Relaxed structures from a DFT study of H at the coincidence interface of Mo(110) with Ti(0001)

They can include metastable forms and reference structures, such as a clean host or a free molecule. Learned potentials proposed many of the starting structures, and made any amorphous part.

A periodic cell (HMo90Ti56), relaxed in r2SCAN with the first 29 atoms held:
147
Lattice="0 7.7175 0 -13.6428 0 0 -0.4604 0.2847 22.5876" pbc="T T T"
Ti -8.291 3.054 19.287
Ti -9.329 5.986 19.28
Ti -10.351 1.197 19.369
Ti -13.25 1.734 19.386
Ti -2.464 1.994 19.376
Ti -5.329 2.305 19.384
Ti -11.328 4.028 19.397
Ti -0.557 4.403 19.378
Ti -3.414 4.654 19.372
Ti -6.286 5.035 19.383
Ti -12.299 6.763 19.404
Ti -1.513 7.059 19.379
Ti -4.371 7.33 19.373
Ti -7.268 7.846 19.357
Mo -0.627 0.633 21.62
Mo -8.83 0.688 21.631
Mo -3.367 0.73 21.611
Mo -9.736 3.237 21.642
Mo -1.538 3.235 21.611
Mo -4.283 3.332 21.618
Mo -13.357 5.752 21.632
Mo -2.453 5.841 21.608
Mo -7.922 5.859 21.638
Mo -5.194 5.923 21.632
Mo -11.559 0.61 21.684
Mo -6.092 0.772 21.662
Mo -12.452 3.169 21.651
Mo -7.003 3.317 21.664
Mo -10.648 5.784 21.671
Mo -1.998 1.698 1.232
Mo -2.908 4.279 1.232
Mo -0.179 4.255 1.239
Mo -1.089 6.835 1.234
Mo -3.817 6.856 1.24
Mo -12.913 1.681 1.25
Mo -10.168 1.672 1.283
Mo -7.457 1.714 1.296
Mo -4.727 1.715 1.25
Mo -11.083 4.242 1.268
Mo -8.36 4.272 1.304
Mo -5.64 4.294 1.258
Mo -12.001 6.821 1.262
Mo -9.261 6.827 1.3
Mo -6.55 6.867 1.276
Mo -11.099 0.413 3.486
Mo -8.358 0.417 3.49
Mo -5.622 0.417 3.488
Mo -2.905 0.42 3.476
Mo -0.186 0.409 3.473
Mo -12.008 2.98 3.478
Mo -9.274 2.992 3.49
Mo -6.529 2.987 3.492
Mo -3.811 2.995 3.478
Mo -1.095 2.985 3.473
Mo -12.918 5.55 3.474
Mo -10.189 5.562 3.49
Mo -7.441 5.559 3.491
Mo -4.716 5.566 3.482
Mo -2 5.561 3.474
Mo -12.924 1.707 5.706
Mo -10.184 1.704 5.707
Mo -7.446 1.713 5.715
Mo -4.716 1.712 5.724
Mo -1.999 1.701 5.719
Mo -11.101 4.28 5.706
Mo -8.354 4.28 5.707
Mo -5.626 4.288 5.723
Mo -2.904 4.278 5.721
Mo -0.187 4.276 5.711
Mo -9.267 6.849 5.705
Mo -1.093 6.845 5.716
Mo -12.015 6.853 5.705
Mo -6.536 6.862 5.72
Mo -3.81 6.853 5.724
Mo -11.091 0.417 7.895
Mo -0.175 0.405 7.942
Mo -8.373 0.453 7.926
Mo -11.996 2.976 7.912
Mo -9.285 3.017 7.904
Mo -6.541 3.016 7.941
Mo -12.906 5.545 7.93
Mo -10.188 5.578 7.891
Mo -7.455 5.594 7.93
Mo -5.633 0.443 7.954
Mo -2.904 0.419 7.965
Mo -3.813 3.001 7.964
Mo -1.085 2.982 7.952
Mo -4.722 5.582 7.96
Mo -1.994 5.558 7.961
Mo -12.914 1.64 10.118
Mo -7.461 1.815 10.129
Mo -13.816 4.199 10.142
Mo -11.089 4.28 10.148
Mo -8.348 4.367 10.092
Mo -12.001 6.818 10.123
Mo -9.264 6.907 10.117
Mo -6.554 6.955 10.147
Mo -10.176 1.734 10.153
Mo -1.994 1.663 10.17
Mo -4.734 1.761 10.169
Mo -2.907 4.267 10.175
Mo -5.641 4.363 10.159
Mo -1.08 6.782 10.162
Mo -3.821 6.874 10.174
Ti -2.889 0.385 12.415
Ti -5.737 0.629 12.414
Ti -8.604 1.057 12.414
Ti -0.983 2.755 12.413
Ti -3.835 3.036 12.415
Ti -6.682 3.306 12.395
Ti -9.583 3.876 12.42
Ti -12.71 5.023 12.412
Ti -1.934 5.438 12.416
Ti -4.781 5.689 12.417
Ti -7.63 6.014 12.384
Ti -13.676 7.775 12.406
Ti -11.739 2.183 12.453
Ti -10.715 6.959 12.492
H -9.393 5.683 12.965
Ti -7.291 0.202 14.726
Ti -10.341 1.057 14.722
Ti -2.467 1.999 14.737
Ti -5.358 2.418 14.72
Ti -8.268 3.019 14.726
Ti -11.347 3.835 14.729
Ti -0.55 4.304 14.738
Ti -3.43 4.696 14.743
Ti -6.331 5.157 14.71
Ti -12.33 6.581 14.746
Ti -1.515 7.019 14.73
Ti -4.392 7.411 14.741
Ti -13.252 1.585 14.751
Ti -9.31 5.953 14.809
Ti -6.675 3.488 17.046
Ti -9.69 4.102 17.035
Ti -2.875 0.357 17.056
Ti -5.743 0.771 17.054
Ti -8.654 1.247 17.054
Ti -11.672 2.112 17.084
Ti -0.95 2.655 17.062
Ti -3.839 3.052 17.058
Ti -12.626 4.887 17.087
Ti -1.907 5.375 17.052
Ti -4.791 5.761 17.055
Ti -7.607 6.221 17.06
Ti -10.738 7.019 17.07
Ti -13.631 7.633 17.079

A periodic cell (HMo90Ti56), relaxed in r2SCAN with the first 29 atoms held:
147
Lattice="0 7.7175 0 -13.6428 0 0 -0.4604 0.2847 22.5876" pbc="T T T"
Ti -8.291 3.054 19.287
Ti -9.329 5.986 19.28
Ti -10.351 1.197 19.369
Ti -13.25 1.734 19.386
Ti -2.464 1.994 19.376
Ti -5.329 2.305 19.384
Ti -11.328 4.028 19.397
Ti -0.557 4.403 19.378
Ti -3.414 4.654 19.372
Ti -6.286 5.035 19.383
Ti -12.299 6.763 19.404
Ti -1.513 7.059 19.379
Ti -4.371 7.33 19.373
Ti -7.268 7.846 19.357
Mo -0.627 0.633 21.62
Mo -8.83 0.688 21.631
Mo -3.367 0.73 21.611
Mo -9.736 3.237 21.642
Mo -1.538 3.235 21.611
Mo -4.283 3.332 21.618
Mo -13.357 5.752 21.632
Mo -2.453 5.841 21.608
Mo -7.922 5.859 21.638
Mo -5.194 5.923 21.632
Mo -11.559 0.61 21.684
Mo -6.092 0.772 21.662
Mo -12.452 3.169 21.651
Mo -7.003 3.317 21.664
Mo -10.648 5.784 21.671
Mo -12.913 1.683 1.25
Mo -1.999 1.701 1.231
Mo -2.909 4.281 1.232
Mo -0.18 4.257 1.238
Mo -1.09 6.837 1.234
Mo -3.817 6.858 1.24
Mo -10.167 1.675 1.283
Mo -7.457 1.717 1.296
Mo -4.727 1.718 1.251
Mo -11.083 4.245 1.267
Mo -8.36 4.274 1.304
Mo -5.64 4.297 1.259
Mo -12.001 6.823 1.261
Mo -9.262 6.829 1.301
Mo -6.551 6.87 1.276
Mo -11.1 0.418 3.486
Mo -8.358 0.422 3.49
Mo -5.623 0.421 3.488
Mo -2.907 0.424 3.476
Mo -0.187 0.413 3.472
Mo -12.008 2.986 3.478
Mo -9.275 2.997 3.49
Mo -6.53 2.992 3.492
Mo -3.812 3 3.479
Mo -1.096 2.99 3.472
Mo -12.918 5.555 3.473
Mo -10.189 5.567 3.489
Mo -7.442 5.564 3.493
Mo -4.718 5.571 3.482
Mo -2.001 5.566 3.473
Mo -12.926 1.715 5.704
Mo -10.183 1.711 5.706
Mo -7.448 1.721 5.715
Mo -4.718 1.718 5.724
Mo -2 1.708 5.718
Mo -11.101 4.287 5.706
Mo -8.357 4.289 5.708
Mo -5.627 4.295 5.724
Mo -2.906 4.284 5.72
Mo -0.19 4.285 5.709
Mo -12.016 6.861 5.704
Mo -9.268 6.857 5.706
Mo -6.537 6.869 5.721
Mo -3.811 6.86 5.723
Mo -1.095 6.853 5.714
Mo -11.095 0.428 7.891
Mo -0.176 0.413 7.94
Mo -8.374 0.459 7.924
Mo -12.001 2.991 7.902
Mo -9.287 3.03 7.91
Mo -6.543 3.027 7.942
Mo -1.088 2.991 7.947
Mo -12.907 5.555 7.927
Mo -10.193 5.591 7.897
Mo -7.458 5.604 7.934
Mo -2.905 0.427 7.964
Mo -5.634 0.451 7.955
Mo -3.814 3.009 7.964
Mo -4.725 5.59 7.961
Mo -1.995 5.567 7.959
Mo -12.918 1.66 10.107
Mo -10.172 1.764 10.123
Mo -7.457 1.827 10.125
Mo -13.818 4.211 10.135
Mo -8.357 4.383 10.107
Mo -11.999 6.84 10.141
Mo -9.264 6.928 10.12
Mo -1.996 1.669 10.168
Mo -4.734 1.767 10.169
Mo -11.086 4.302 10.157
Mo -2.909 4.274 10.173
Mo -5.646 4.371 10.16
Mo -1.081 6.789 10.16
Mo -3.822 6.879 10.174
Mo -6.555 6.966 10.151
Ti -2.88 0.383 12.413
Ti -5.727 0.636 12.414
Ti -8.582 1.046 12.392
Ti -11.71 2.103 12.438
Ti -0.982 2.746 12.41
Ti -3.831 3.038 12.413
Ti -6.681 3.308 12.405
Ti -12.719 4.98 12.422
Ti -1.934 5.43 12.416
Ti -4.786 5.688 12.417
Ti -7.636 6.012 12.395
Ti -13.665 7.75 12.4
Ti -9.572 3.894 12.458
Ti -10.619 6.763 12.499
H -10.366 0.842 12.931
Ti -7.296 0.185 14.714
Ti -13.264 1.582 14.748
Ti -2.467 1.994 14.733
Ti -5.349 2.413 14.728
Ti -8.243 2.976 14.735
Ti -11.335 3.813 14.708
Ti -0.556 4.291 14.746
Ti -3.428 4.69 14.742
Ti -6.336 5.144 14.711
Ti -9.256 5.845 14.746
Ti -12.321 6.555 14.74
Ti -1.506 7.01 14.73
Ti -4.387 7.401 14.738
Ti -10.315 1.047 14.789
Ti -5.743 0.759 17.049
Ti -9.68 4.072 17.039
Ti -2.869 0.352 17.052
Ti -8.622 1.249 17.07
Ti -11.694 2.108 17.081
Ti -0.955 2.641 17.064
Ti -3.834 3.047 17.062
Ti -6.67 3.485 17.054
Ti -12.625 4.876 17.085
Ti -1.906 5.369 17.052
Ti -4.792 5.757 17.055
Ti -7.627 6.213 17.063
Ti -10.706 6.97 17.05
Ti -13.612 7.625 17.076

A periodic cell (HMo90Ti56), relaxed in r2SCAN with the first 29 atoms held:
147
Lattice="0 7.7175 0 -13.6428 0 0 -0.4604 0.2847 22.5876" pbc="T T T"
Ti -8.291 3.054 19.287
Ti -9.329 5.986 19.28
Ti -10.351 1.197 19.369
Ti -13.25 1.734 19.386
Ti -2.464 1.994 19.376
Ti -5.329 2.305 19.384
Ti -11.328 4.028 19.397
Ti -0.557 4.403 19.378
Ti -3.414 4.654 19.372
Ti -6.286 5.035 19.383
Ti -12.299 6.763 19.404
Ti -1.513 7.059 19.379
Ti -4.371 7.33 19.373
Ti -7.268 7.846 19.357
Mo -0.627 0.633 21.62
Mo -8.83 0.688 21.631
Mo -3.367 0.73 21.611
Mo -9.736 3.237 21.642
Mo -1.538 3.235 21.611
Mo -4.283 3.332 21.618
Mo -13.357 5.752 21.632
Mo -2.453 5.841 21.608
Mo -7.922 5.859 21.638
Mo -5.194 5.923 21.632
Mo -11.559 0.61 21.684
Mo -6.092 0.772 21.662
Mo -12.452 3.169 21.651
Mo -7.003 3.317 21.664
Mo -10.648 5.784 21.671
Mo -4.726 1.708 1.25
Mo -1.997 1.691 1.232
Mo -0.178 4.248 1.239
Mo -2.906 4.272 1.232
Mo -3.815 6.848 1.24
Mo -1.088 6.827 1.234
Mo -12.912 1.673 1.251
Mo -10.167 1.664 1.283
Mo -7.457 1.706 1.295
Mo -11.082 4.234 1.268
Mo -8.361 4.263 1.303
Mo -5.639 4.286 1.258
Mo -12 6.813 1.262
Mo -9.262 6.818 1.3
Mo -6.55 6.859 1.275
Mo -11.098 0.398 3.486
Mo -8.356 0.402 3.49
Mo -5.62 0.403 3.485
Mo -2.902 0.406 3.475
Mo -0.183 0.395 3.475
Mo -12.006 2.966 3.479
Mo -9.273 2.976 3.492
Mo -6.528 2.973 3.489
Mo -3.808 2.981 3.478
Mo -1.091 2.972 3.475
Mo -12.915 5.536 3.476
Mo -10.187 5.547 3.491
Mo -7.44 5.545 3.49
Mo -1.996 5.547 3.473
Mo -4.714 5.552 3.48
Mo -12.919 1.683 5.711
Mo -10.183 1.684 5.708
Mo -7.442 1.689 5.712
Mo -4.714 1.692 5.72
Mo -1.995 1.682 5.718
Mo -11.099 4.259 5.708
Mo -8.351 4.257 5.705
Mo -5.624 4.268 5.721
Mo -2.9 4.258 5.72
Mo -0.183 4.252 5.715
Mo -12.012 6.829 5.706
Mo -9.266 6.827 5.707
Mo -6.533 6.838 5.718
Mo -3.806 6.833 5.72
Mo -1.089 6.824 5.717
Mo -11.082 0.38 7.905
Mo -8.37 0.421 7.914
Mo -5.626 0.413 7.944
Mo -0.174 0.379 7.943
Mo -11.992 2.946 7.924
Mo -9.277 2.982 7.902
Mo -6.538 2.991 7.936
Mo -12.903 5.518 7.938
Mo -10.179 5.536 7.895
Mo -7.457 5.567 7.928
Mo -2.9 0.397 7.961
Mo -3.809 2.978 7.96
Mo -1.083 2.957 7.955
Mo -1.99 5.534 7.962
Mo -4.718 5.556 7.954
Mo -12.917 1.604 10.12
Mo -10.182 1.66 10.146
Mo -7.441 1.758 10.104
Mo -11.085 4.236 10.148
Mo -8.351 4.295 10.126
Mo -5.639 4.338 10.15
Mo -12.005 6.767 10.114
Mo -9.253 6.824 10.136
Mo -6.54 6.917 10.13
Mo -1.992 1.648 10.171
Mo -4.726 1.741 10.161
Mo -13.81 4.168 10.155
Mo -2.904 4.254 10.174
Mo -1.076 6.763 10.167
Mo -3.816 6.857 10.171
H -10.393 1.142 11.99
Ti -2.892 0.386 12.416
Ti -5.735 0.648 12.404
Ti -11.797 2.316 12.444
Ti -1.009 2.77 12.42
Ti -3.852 3.038 12.412
Ti -6.698 3.345 12.39
Ti -12.742 5.079 12.405
Ti -1.951 5.448 12.419
Ti -4.803 5.697 12.415
Ti -7.671 6.087 12.399
Ti -13.673 7.804 12.405
Ti -8.596 1.215 12.457
Ti -9.67 4.147 12.527
Ti -10.703 7.002 12.499
Ti -7.303 0.255 14.715
Ti -2.484 2.014 14.738
Ti -5.38 2.451 14.708
Ti -8.286 3.088 14.735
Ti -11.366 3.87 14.735
Ti -0.556 4.319 14.738
Ti -3.444 4.712 14.738
Ti -6.362 5.196 14.698
Ti -9.31 5.983 14.749
Ti -12.316 6.593 14.745
Ti -1.509 7.034 14.729
Ti -4.4 7.435 14.732
Ti -10.356 1.104 14.773
Ti -13.259 1.603 14.753
Ti -5.747 0.785 17.049
Ti -6.677 3.509 17.047
Ti -2.877 0.366 17.056
Ti -8.65 1.283 17.06
Ti -11.68 2.133 17.087
Ti -0.958 2.667 17.063
Ti -3.847 3.062 17.059
Ti -9.694 4.135 17.053
Ti -12.64 4.904 17.092
Ti -1.914 5.385 17.052
Ti -4.802 5.778 17.053
Ti -7.633 6.241 17.056
Ti -10.719 7.024 17.064
Ti -13.625 7.647 17.079

A periodic cell (HMo90Ti56), relaxed in r2SCAN with the first 29 atoms held:
147
Lattice="0 7.7175 0 -13.6428 0 0 -0.4604 0.2847 22.5876" pbc="T T T"
Ti -8.291 3.054 19.287
Ti -9.329 5.986 19.28
Ti -10.351 1.197 19.369
Ti -13.25 1.734 19.386
Ti -2.464 1.994 19.376
Ti -5.329 2.305 19.384
Ti -11.328 4.028 19.397
Ti -0.557 4.403 19.378
Ti -3.414 4.654 19.372
Ti -6.286 5.035 19.383
Ti -12.299 6.763 19.404
Ti -1.513 7.059 19.379
Ti -4.371 7.33 19.373
Ti -7.268 7.846 19.357
Mo -0.627 0.633 21.62
Mo -8.83 0.688 21.631
Mo -3.367 0.73 21.611
Mo -9.736 3.237 21.642
Mo -1.538 3.235 21.611
Mo -4.283 3.332 21.618
Mo -13.357 5.752 21.632
Mo -2.453 5.841 21.608
Mo -7.922 5.859 21.638
Mo -5.194 5.923 21.632
Mo -11.559 0.61 21.684
Mo -6.092 0.772 21.662
Mo -12.452 3.169 21.651
Mo -7.003 3.317 21.664
Mo -10.648 5.784 21.671
Mo -4.724 1.701 1.249
Mo -1.995 1.685 1.233
Mo -0.176 4.241 1.239
Mo -2.905 4.265 1.232
Mo -3.814 6.842 1.24
Mo -1.087 6.821 1.234
Mo -12.912 1.666 1.251
Mo -10.168 1.656 1.283
Mo -7.457 1.699 1.295
Mo -11.082 4.227 1.269
Mo -8.36 4.256 1.302
Mo -5.638 4.279 1.257
Mo -12 6.806 1.263
Mo -9.262 6.81 1.299
Mo -6.549 6.852 1.274
Mo -11.096 0.384 3.486
Mo -8.355 0.388 3.49
Mo -5.617 0.39 3.483
Mo -2.898 0.393 3.475
Mo -0.18 0.382 3.478
Mo -12.004 2.952 3.479
Mo -9.272 2.962 3.493
Mo -6.526 2.96 3.487
Mo -3.805 2.969 3.477
Mo -1.088 2.959 3.475
Mo -12.914 5.524 3.477
Mo -10.186 5.533 3.491
Mo -7.439 5.532 3.488
Mo -4.711 5.539 3.479
Mo -1.993 5.534 3.474
Mo -12.915 1.661 5.715
Mo -10.183 1.666 5.708
Mo -7.437 1.667 5.706
Mo -4.71 1.674 5.718
Mo -1.991 1.664 5.72
Mo -11.099 4.238 5.708
Mo -8.35 4.236 5.706
Mo -5.62 4.247 5.718
Mo -2.896 4.24 5.719
Mo -0.179 4.231 5.716
Mo -12.007 6.809 5.713
Mo -9.266 6.809 5.706
Mo -6.529 6.817 5.714
Mo -3.802 6.815 5.718
Mo -1.085 6.805 5.718
Mo -11.077 0.348 7.916
Mo -8.364 0.39 7.906
Mo -5.621 0.39 7.938
Mo -11.988 2.919 7.933
Mo -9.269 2.945 7.893
Mo -6.538 2.968 7.929
Mo -12.902 5.496 7.941
Mo -10.169 5.504 7.9
Mo -7.454 5.544 7.921
Mo -4.713 5.532 7.949
Mo -2.895 0.376 7.961
Mo -0.169 0.358 7.952
Mo -1.077 2.933 7.96
Mo -3.804 2.956 7.957
Mo -1.986 5.512 7.961
Mo -12.9 1.56 10.143
Mo -7.434 1.704 10.109
Mo -11.09 4.171 10.122
Mo -8.335 4.225 10.117
Mo -5.628 4.311 10.14
Mo -12.005 6.724 10.116
Mo -6.533 6.88 10.113
Mo -10.169 1.639 10.155
Mo -1.988 1.633 10.175
Mo -4.724 1.723 10.155
Mo -13.803 4.146 10.162
Mo -2.9 4.237 10.173
Mo -1.076 6.745 10.17
Mo -9.272 6.78 10.152
Mo -3.811 6.841 10.165
H -9.438 6.091 11.949
Ti -2.913 0.384 12.413
Ti -5.759 0.667 12.392
Ti -11.784 2.358 12.418
Ti -1.008 2.783 12.421
Ti -3.861 3.039 12.414
Ti -6.719 3.381 12.387
Ti -12.735 5.113 12.407
Ti -1.953 5.447 12.419
Ti -4.797 5.704 12.41
Ti -7.648 6.176 12.434
Ti -13.709 7.814 12.419
Ti -8.7 1.361 12.487
Ti -9.726 4.219 12.504
Ti -10.827 7.255 12.483
Ti -7.331 0.325 14.716
Ti -10.391 1.149 14.739
Ti -13.253 1.616 14.743
Ti -2.491 2.024 14.736
Ti -5.398 2.478 14.698
Ti -8.324 3.18 14.732
Ti -11.374 3.887 14.746
Ti -0.561 4.34 14.736
Ti -3.451 4.734 14.737
Ti -6.355 5.237 14.703
Ti -1.535 7.046 14.737
Ti -4.428 7.461 14.72
Ti -9.366 6.056 14.789
Ti -12.33 6.617 14.758
Ti -5.756 0.801 17.049
Ti -6.685 3.526 17.04
Ti -7.637 6.262 17.044
Ti -2.893 0.375 17.057
Ti -8.668 1.306 17.062
Ti -11.685 2.148 17.092
Ti -0.96 2.678 17.06
Ti -3.854 3.076 17.056
Ti -9.708 4.17 17.05
Ti -12.646 4.92 17.094
Ti -1.92 5.393 17.057
Ti -4.802 5.793 17.053
Ti -10.734 7.061 17.077
Ti -13.642 7.664 17.081

A periodic cell (HMo90Ti56), relaxed in r2SCAN with the first 29 atoms held:
147
Lattice="0 7.7175 0 -13.6428 0 0 -0.4604 0.2847 22.5876" pbc="T T T"
Ti -8.291 3.054 19.287
Ti -9.329 5.986 19.28
Ti -10.351 1.197 19.369
Ti -13.25 1.734 19.386
Ti -2.464 1.994 19.376
Ti -5.329 2.305 19.384
Ti -11.328 4.028 19.397
Ti -0.557 4.403 19.378
Ti -3.414 4.654 19.372
Ti -6.286 5.035 19.383
Ti -12.299 6.763 19.404
Ti -1.513 7.059 19.379
Ti -4.371 7.33 19.373
Ti -7.268 7.846 19.357
Mo -0.627 0.633 21.62
Mo -8.83 0.688 21.631
Mo -3.367 0.73 21.611
Mo -9.736 3.237 21.642
Mo -1.538 3.235 21.611
Mo -4.283 3.332 21.618
Mo -13.357 5.752 21.632
Mo -2.453 5.841 21.608
Mo -7.922 5.859 21.638
Mo -5.194 5.923 21.632
Mo -11.559 0.61 21.684
Mo -6.092 0.772 21.662
Mo -12.452 3.169 21.651
Mo -7.003 3.317 21.664
Mo -10.648 5.784 21.671
Mo -12.913 1.682 1.249
Mo -4.726 1.716 1.25
Mo -1.998 1.699 1.231
Mo -2.908 4.28 1.231
Mo -0.179 4.256 1.237
Mo -1.089 6.835 1.233
Mo -3.817 6.857 1.239
Mo -10.167 1.673 1.283
Mo -7.457 1.716 1.295
Mo -11.082 4.244 1.267
Mo -8.36 4.273 1.303
Mo -5.64 4.295 1.258
Mo -12 6.822 1.261
Mo -9.261 6.828 1.3
Mo -6.55 6.868 1.276
Mo -11.099 0.415 3.485
Mo -8.356 0.419 3.49
Mo -5.622 0.419 3.487
Mo -2.904 0.421 3.475
Mo -0.186 0.412 3.472
Mo -12.008 2.983 3.477
Mo -9.274 2.994 3.49
Mo -6.529 2.989 3.49
Mo -3.811 2.997 3.477
Mo -1.094 2.988 3.471
Mo -12.917 5.553 3.474
Mo -10.188 5.565 3.489
Mo -7.441 5.561 3.491
Mo -4.716 5.568 3.481
Mo -1.999 5.563 3.472
Mo -12.923 1.71 5.705
Mo -10.183 1.708 5.704
Mo -7.445 1.716 5.714
Mo -4.715 1.715 5.722
Mo -1.998 1.705 5.717
Mo -11.1 4.284 5.706
Mo -8.353 4.286 5.705
Mo -5.625 4.292 5.722
Mo -2.903 4.281 5.719
Mo -0.187 4.28 5.71
Mo -1.093 6.849 5.715
Mo -12.015 6.856 5.702
Mo -9.266 6.853 5.704
Mo -6.535 6.865 5.72
Mo -3.808 6.856 5.722
Mo -11.092 0.42 7.894
Mo -0.175 0.41 7.942
Mo -8.372 0.458 7.922
Mo -11.994 2.982 7.906
Mo -9.283 3.024 7.903
Mo -6.538 3.022 7.938
Mo -1.085 2.987 7.949
Mo -12.905 5.553 7.927
Mo -10.188 5.586 7.893
Mo -7.455 5.601 7.93
Mo -5.629 0.444 7.952
Mo -2.902 0.424 7.963
Mo -3.811 3.004 7.961
Mo -4.721 5.585 7.959
Mo -1.994 5.563 7.958
Mo -12.913 1.658 10.116
Mo -10.164 1.761 10.127
Mo -7.441 1.809 10.112
Mo -13.82 4.209 10.133
Mo -11.093 4.327 10.137
Mo -8.352 4.364 10.1
Mo -12.001 6.839 10.137
Mo -9.262 6.9 10.129
Mo -6.553 6.955 10.146
Mo -1.995 1.668 10.169
Mo -4.731 1.761 10.168
Mo -2.907 4.27 10.174
Mo -5.644 4.362 10.157
Mo -1.079 6.789 10.16
Mo -3.819 6.874 10.174
H -9.992 2.18 11.9
Ti -2.885 0.381 12.415
Ti -5.733 0.63 12.413
Ti -8.589 1.023 12.409
Ti -0.984 2.744 12.417
Ti -3.835 3.037 12.415
Ti -6.691 3.302 12.394
Ti -12.7 4.994 12.409
Ti -1.931 5.432 12.416
Ti -4.784 5.684 12.416
Ti -7.636 6.013 12.394
Ti -13.671 7.762 12.409
Ti -11.755 2.107 12.491
Ti -9.62 4.005 12.492
Ti -10.668 6.883 12.527
Ti -7.305 0.201 14.718
Ti -10.314 1.034 14.748
Ti -2.474 1.995 14.738
Ti -5.36 2.42 14.722
Ti -8.263 3.012 14.729
Ti -11.343 3.824 14.721
Ti -0.551 4.295 14.739
Ti -3.43 4.693 14.742
Ti -6.344 5.151 14.706
Ti -12.324 6.565 14.738
Ti -1.512 7.01 14.734
Ti -4.395 7.405 14.738
Ti -13.267 1.569 14.77
Ti -9.276 5.889 14.75
Ti -6.677 3.489 17.049
Ti -2.872 0.354 17.054
Ti -5.745 0.768 17.051
Ti -8.643 1.264 17.065
Ti -11.668 2.106 17.088
Ti -0.955 2.65 17.067
Ti -3.84 3.05 17.062
Ti -9.68 4.101 17.051
Ti -12.626 4.879 17.087
Ti -1.908 5.37 17.053
Ti -4.795 5.761 17.055
Ti -7.629 6.223 17.06
Ti -10.71 6.993 17.065
Ti -13.62 7.623 17.082

A periodic cell (HMo90Ti56), relaxed in r2SCAN with the first 29 atoms held:
147
Lattice="0 7.7175 0 -13.6428 0 0 -0.4604 0.2847 22.5876" pbc="T T T"
Ti -8.291 3.054 19.287
Ti -9.329 5.986 19.28
Ti -10.351 1.197 19.369
Ti -13.25 1.734 19.386
Ti -2.464 1.994 19.376
Ti -5.329 2.305 19.384
Ti -11.328 4.028 19.397
Ti -0.557 4.403 19.378
Ti -3.414 4.654 19.372
Ti -6.286 5.035 19.383
Ti -12.299 6.763 19.404
Ti -1.513 7.059 19.379
Ti -4.371 7.33 19.373
Ti -7.268 7.846 19.357
Mo -0.627 0.633 21.62
Mo -8.83 0.688 21.631
Mo -3.367 0.73 21.611
Mo -9.736 3.237 21.642
Mo -1.538 3.235 21.611
Mo -4.283 3.332 21.618
Mo -13.357 5.752 21.632
Mo -2.453 5.841 21.608
Mo -7.922 5.859 21.638
Mo -5.194 5.923 21.632
Mo -11.559 0.61 21.684
Mo -6.092 0.772 21.662
Mo -12.452 3.169 21.651
Mo -7.003 3.317 21.664
Mo -10.648 5.784 21.671
Mo -4.726 1.711 1.25
Mo -1.997 1.695 1.231
Mo -2.907 4.275 1.232
Mo -0.178 4.252 1.238
Mo -1.088 6.831 1.234
Mo -3.815 6.852 1.24
Mo -12.912 1.677 1.25
Mo -10.167 1.668 1.282
Mo -7.456 1.71 1.296
Mo -11.082 4.238 1.268
Mo -8.36 4.268 1.303
Mo -5.639 4.29 1.258
Mo -12 6.817 1.262
Mo -9.261 6.823 1.3
Mo -6.55 6.863 1.275
Mo -11.098 0.406 3.485
Mo -8.356 0.41 3.489
Mo -5.619 0.41 3.486
Mo -2.902 0.413 3.476
Mo -0.184 0.402 3.474
Mo -12.006 2.974 3.478
Mo -9.273 2.985 3.491
Mo -6.527 2.981 3.489
Mo -3.808 2.988 3.478
Mo -1.091 2.979 3.473
Mo -12.916 5.544 3.475
Mo -10.187 5.555 3.49
Mo -7.44 5.553 3.49
Mo -4.713 5.559 3.48
Mo -1.997 5.554 3.474
Mo -12.92 1.696 5.709
Mo -10.183 1.695 5.706
Mo -7.441 1.701 5.711
Mo -4.712 1.703 5.721
Mo -1.995 1.692 5.719
Mo -11.099 4.27 5.707
Mo -8.351 4.27 5.707
Mo -5.624 4.28 5.721
Mo -2.9 4.268 5.72
Mo -0.184 4.265 5.712
Mo -12.013 6.842 5.706
Mo -9.267 6.839 5.705
Mo -3.805 6.844 5.722
Mo -1.089 6.835 5.716
Mo -6.532 6.851 5.717
Mo -11.085 0.398 7.901
Mo -8.371 0.435 7.914
Mo -5.629 0.43 7.949
Mo -0.171 0.393 7.945
Mo -11.993 2.962 7.915
Mo -9.278 3 7.898
Mo -6.534 3.006 7.932
Mo -12.902 5.533 7.934
Mo -10.182 5.56 7.893
Mo -7.453 5.586 7.929
Mo -2.899 0.409 7.963
Mo -3.808 2.991 7.961
Mo -1.082 2.97 7.954
Mo -1.989 5.547 7.961
Mo -4.716 5.571 7.955
Mo -12.912 1.623 10.123
Mo -10.185 1.697 10.14
Mo -7.434 1.766 10.099
Mo -13.811 4.184 10.147
Mo -11.086 4.259 10.147
Mo -8.361 4.346 10.095
Mo -12.001 6.795 10.123
Mo -9.266 6.875 10.14
Mo -6.547 6.932 10.138
Mo -4.724 1.75 10.165
Mo -1.99 1.656 10.172
Mo -2.904 4.26 10.175
Mo -5.637 4.351 10.15
Mo -1.076 6.772 10.165
Mo -3.817 6.866 10.173
H -8.356 2.848 11.474
Ti -2.89 0.383 12.416
Ti -5.739 0.638 12.409
Ti -8.641 1.111 12.446
Ti -11.719 2.214 12.447
Ti -0.981 2.758 12.419
Ti -3.84 3.036 12.417
Ti -6.691 3.335 12.409
Ti -12.711 5.038 12.412
Ti -1.941 5.438 12.418
Ti -4.8 5.69 12.415
Ti -7.666 6.065 12.405
Ti -13.669 7.776 12.41
Ti -9.688 4.101 12.523
Ti -10.717 7.013 12.512
Ti -7.315 0.238 14.715
Ti -10.346 1.075 14.735
Ti -13.249 1.586 14.746
Ti -2.476 2.006 14.737
Ti -5.37 2.439 14.717
Ti -8.289 3.063 14.748
Ti -11.366 3.841 14.74
Ti -0.56 4.313 14.739
Ti -3.443 4.706 14.738
Ti -6.36 5.181 14.705
Ti -9.311 5.954 14.741
Ti -12.323 6.576 14.748
Ti -1.515 7.025 14.734
Ti -4.403 7.424 14.731
Ti -5.75 0.778 17.049
Ti -6.672 3.503 17.047
Ti -2.879 0.361 17.055
Ti -8.654 1.273 17.064
Ti -11.672 2.116 17.089
Ti -0.95 2.658 17.061
Ti -3.84 3.059 17.06
Ti -9.693 4.131 17.051
Ti -12.639 4.893 17.093
Ti -1.915 5.377 17.053
Ti -4.8 5.772 17.053
Ti -7.636 6.232 17.056
Ti -10.715 7.012 17.072
Ti -13.626 7.64 17.08
